Relaxed structures from a DFT study of the aqueous cleavage of the Si-N bond of Si(OSi(OH)3)(OH)2-NHSiH3 (a cluster model of nitride with silica on it) by HF2⁻; 3 further explicit waters

They can include metastable forms and fragments. Learned potentials proposed many of the starting structures.

The reactants' complex (2 F, 16 H, 1 N, 9 O and 3 Si atoms, charge -1, singlet), relaxed in B3LYP-D4 in a continuum of water:
31
pbc="F F F"
O 0.993 0.197 1.993
Si -0.453 0.909 1.65
O -0.55 2.445 2.208
O -1.617 0.112 2.443
O -0.656 0.917 0.038
Si -0.412 0.294 -1.459
O 0.998 -0.55 -1.49
O -1.661 -0.664 -1.889
N -0.303 1.665 -2.462
Si -0.348 3.327 -1.966
F -1.624 -2.439 2.104
F 1.026 -2.931 -0.517
O 0.792 -2.48 1.847
O 2.896 0.545 0.169
O -1.679 -2.983 -0.539
H 0.997 -1.509 1.963
H -0.09 3.144 1.72
H -1.681 -0.881 2.331
H 1.014 -1.495 -1.151
H -1.746 -1.536 -1.409
H -0.174 1.506 -3.461
H 0.697 3.631 -0.954
H -1.657 3.705 -1.371
H -0.112 4.157 -3.172
H -1.799 -2.784 0.421
H 0.941 -2.694 0.815
H -0.251 -2.538 2.001
H 2.327 0.192 -0.557
H 1.76 0.399 1.382
H 3.081 1.465 -0.074
H -0.708 -3.126 -0.614

The products' complex (2 F, 16 H, 1 N, 9 O and 3 Si atoms, charge -1, singlet), relaxed in B3LYP-D4 in a continuum of water:
31
pbc="F F F"
O -0.152 -2.306 1.717
Si 1.064 -1.333 1.264
O 2.357 -1.71 2.201
O 1.519 -1.548 -0.281
O 0.638 0.222 1.535
Si -0.357 1.49 1.481
O -1.748 1.23 2.252
O -0.61 1.987 -0.042
N 1.375 1.561 -1.8
Si 3.008 1.584 -1.165
F 0.398 2.68 2.268
F -2.311 -1.204 2.49
O -3.7 -1.336 0.29
O -2.31 0.235 -1.485
O -0.147 -1.134 -2.313
H -0.993 -0.684 -2.034
H 3.22 -1.347 1.953
H 0.864 -1.418 -1.021
H -2.02 0.26 2.388
H -1.833 0.907 -0.954
H 1.228 2.214 -2.574
H 3 1.214 0.267
H 3.922 0.66 -1.885
H 3.501 2.974 -1.31
H 0.165 1.891 -0.703
H -1.009 -1.893 2.05
H -3.189 -1.335 1.145
H 1.037 0.644 -2.108
H -2.81 -0.314 -0.831
H -3.691 -2.257 -0.01
H -0.415 -1.936 -2.786

An intermediate (2 F, 16 H, 1 N, 9 O and 3 Si atoms, charge -1, singlet), relaxed in B3LYP-D4 in a continuum of water:
31
pbc="F F F"
O -1.236 0.084 -2.032
Si -1.613 1.04 -0.756
O -3.233 1.162 -0.621
O -1.066 2.567 -0.977
O -0.972 0.411 0.601
Si -0.304 -0.902 1.343
O 0.349 -0.689 2.864
O -0.186 -2.318 0.508
N 1.505 -0.301 0.697
Si 2.16 1.198 1.442
F 1.343 -0.122 -2.13
F -1.809 -1.408 2.024
O 1.384 2.491 -2.156
O 1.497 -2.678 -1.63
O -4.231 -0.797 0.959
H -0.257 -0.063 -2.159
H -3.677 0.458 -0.08
H -0.163 2.644 -1.38
H -0.269 -0.856 3.59
H 0.496 -2.442 -0.195
H 1.471 -0.202 -0.337
H 2.943 0.813 2.633
H 3.047 1.844 0.446
H 1.053 2.107 1.785
H 2.17 -1.066 0.864
H 2.118 2.813 -1.611
H 1.484 1.501 -2.175
H 2.417 -2.904 -1.427
H 1.518 -1.726 -1.916
H -3.39 -1.093 1.37
H -4.549 -1.563 0.457

An intermediate (2 F, 16 H, 1 N, 9 O and 3 Si atoms, charge -1, singlet), relaxed in B3LYP-D4 in a continuum of water:
31
pbc="F F F"
O -0.692 0.415 -3.291
Si 0.196 -0.255 -2.097
O -0.477 -1.673 -1.558
O 1.637 -0.618 -2.755
O 0.37 0.758 -0.839
Si -0.291 1.092 0.65
O 1.226 1.901 1.118
O -1.124 2.528 0.859
N -0.203 -0.104 1.915
Si -1.534 -1.062 2.489
F -1.833 0.306 0.133
F 3.42 1.273 0.501
O 1.292 -2.352 0.637
O -3.06 1.167 -2.15
O 3.375 -1.146 -0.767
H -1.583 0.745 -3.013
H -1.265 -1.565 -1.001
H 2.357 -0.826 -2.096
H 1.222 2.366 1.967
H -2.08 2.452 0.726
H 0.532 0.055 2.605
H -2.753 -0.274 2.802
H -1.908 -2.136 1.537
H -1.078 -1.708 3.749
H 2.424 1.546 0.781
H 0.703 -2.429 -0.139
H 0.898 -1.596 1.125
H -3.192 2.127 -2.121
H -2.77 0.924 -1.245
H 2.733 -1.638 -0.202
H 3.459 -0.274 -0.322
